Relaxed crystal structures

ZrAl2Ge (I4/mmm), relaxed in r2SCAN:
{"group": "I4/mmm", "cell": {"a": 3.885, "c": 9.165}, "sites": [["Zr", "2a", 0, 0, 0], ["Al", "4d", 0, 0.5, 0.25], ["Ge", "2b", 0, 0, 0.5]]}

ZrAl2Ge (I4/mmm), relaxed in PBEsol:
{"group": "I4/mmm", "cell": {"a": 3.866, "c": 9.124}, "sites": [["Zr", "2a", 0, 0, 0], ["Al", "4d", 0, 0.5, 0.25], ["Ge", "2b", 0, 0, 0.5]]}

HfZr3N2 (Amm2), relaxed in r2SCAN:
{"group": "Amm2", "cell": {"a": 3.29, "b": 7.66, "c": 7.593}, "sites": [["Hf", "2a", 0, 0, 0.294], ["Zr", "2a", 0, 0, 0.7014], ["Zr", "4e", 0.5, 0.2964, 0.4973], ["N", "2a", 0, 0, -0.0001], ["N", "2b", 0.5, 0, 0.4925]]}
